Relaxed crystal structures

Nb18Si6C5S (C2/m), no spin, relaxed in r2SCAN:
{"group": "C2/m", "cell": {"a": 10.481, "b": 10.126, "c": 8.344, "beta": 90.15}, "sites": [["Nb", "4i", 0.0646, 0, 0.2656], ["Nb", "8j", 0.0574, 0.3345, 0.2517], ["Nb", "4i", 0.3663, 0, 0.0561], ["Nb", "8j", 0.3583, 0.322, 0.056], ["Nb", "4i", 0.3642, 0, 0.4482], ["Nb", "8j", 0.3631, 0.3319, 0.4454], ["Si", "4i", 0.7456, 0, 0.2495], ["Si", "8j", 0.7454, 0.3342, 0.2541], ["S", "2a", 0, 0, 0], ["C", "4g", 0, 0.336, 0], ["C", "2c", 0, 0, 0.5], ["C", "4h", 0, 0.3332, 0.5]]}

Nb18Si6C5P (C2/m), no spin, relaxed in r2SCAN:
{"group": "C2/m", "cell": {"a": 10.464, "b": 10.144, "c": 8.362, "beta": 90.12}, "sites": [["Nb", "4i", 0.0641, 0, 0.2665], ["Nb", "8j", 0.0575, 0.3346, 0.2513], ["Nb", "4i", 0.3654, 0, 0.0553], ["Nb", "8j", 0.3588, 0.3225, 0.0577], ["Nb", "4i", 0.3645, 0, 0.4476], ["Nb", "8j", 0.3634, 0.3315, 0.4444], ["Si", "4i", 0.7461, 0, 0.2494], ["Si", "8j", 0.7452, 0.3342, 0.2543], ["P", "2a", 0, 0, 0], ["C", "4g", 0, 0.3364, 0], ["C", "2c", 0, 0, 0.5], ["C", "4h", 0, 0.3334, 0.5]]}

Nb18ZnSi6C5 (C2/m), no spin, relaxed in r2SCAN:
{"group": "C2/m", "cell": {"a": 10.338, "b": 10.237, "c": 8.422, "beta": 90.24}, "sites": [["Nb", "4i", 0.0618, 0, 0.2727], ["Nb", "8j", 0.0582, 0.3362, 0.251], ["Nb", "4i", 0.363, 0, 0.0563], ["Nb", "8j", 0.3563, 0.3153, 0.0568], ["Nb", "4i", 0.364, 0, 0.4483], ["Nb", "8j", 0.363, 0.3295, 0.4444], ["Si", "4i", 0.7543, 0, 0.2433], ["Si", "8j", 0.744, 0.335, 0.2555], ["Zn", "2a", 0, 0, 0], ["C", "4g", 0, 0.3389, 0], ["C", "2c", 0, 0, 0.5], ["C", "4h", 0, 0.3342, 0.5]]}
